Relaxed crystal structures

SnS2 (Fd-3m), relaxed in r2SCAN+rVV10:
{"group": "Fd-3m", "origin": 2, "cell": {"a": 10.364}, "sites": [["Sn", "16c", 0, 0, 0], ["S", "32e", 0.2481, 0.2481, 0.2481]]}

AgS2 (Pa-3), relaxed in r2SCAN+rVV10:
{"group": "Pa-3", "cell": {"a": 6.158}, "sites": [["Ag", "4a", 0, 0, 0], ["S", "8c", 0.406, 0.406, 0.406]]}
